Relaxed structures: ScIn2P2As

In ScIn2P2As, every P atom was replaced by Sb or Bi. Each began in the structure of ScIn2P2As, and the atoms and the lattice relaxed within its symmetry.

ScIn2P2As (P-6m2), unstable to distortion according to a learned potential, relaxed in r2SCAN+D3(BJ) (VASP):
{"group": "P-6m2", "cell": {"a": 4.417, "c": 9.803}, "sites": [["As", "1d", "1/3", "2/3", 0.5], ["In", "2h", "1/3", "2/3", 0.2166], ["P", "2g", 0, 0, 0.2085], ["Sc", "1b", 0, 0, 0.5]]}

ScIn2P2As (P-6m2), unstable to distortion according to a learned potential, relaxed in LDA (SIESTA):
{"group": "P-6m2", "cell": {"a": 4.408, "c": 9.383}, "sites": [["As", "1d", "1/3", "2/3", 0.5], ["In", "2h", "1/3", "2/3", 0.2044], ["P", "2g", 0, 0, 0.2037], ["Sc", "1b", 0, 0, 0.5]]}

ScIn2Sb2As (P-6m2), unstable to distortion according to a learned potential, relaxed in PBE+D3(BJ) (VASP):
{"group": "P-6m2", "cell": {"a": 4.607, "c": 10.82}, "sites": [["As", "1d", "1/3", "2/3", 0.5], ["In", "2h", "1/3", "2/3", 0.2514], ["Sb", "2g", 0, 0, 0.1707], ["Sc", "1b", 0, 0, 0.5]]}

ScIn2Sb2As (P-6m2), unstable to distortion according to a learned potential, relaxed in LDA (SIESTA):
{"group": "P-6m2", "cell": {"a": 4.556, "c": 10.77}, "sites": [["As", "1d", "1/3", "2/3", 0.5], ["In", "2h", "1/3", "2/3", 0.2533], ["Sb", "2g", 0, 0, 0.1718], ["Sc", "1b", 0, 0, 0.5]]}

ScIn2Bi2As (P-6m2), unstable to distortion according to a learned potential, relaxed in LDA (SIESTA):
{"group": "P-6m2", "cell": {"a": 4.612, "c": 10.959}, "sites": [["As", "1d", "1/3", "2/3", 0.5], ["Bi", "2g", 0, 0, 0.1665], ["In", "2h", "1/3", "2/3", 0.2587], ["Sc", "1b", 0, 0, 0.5]]}
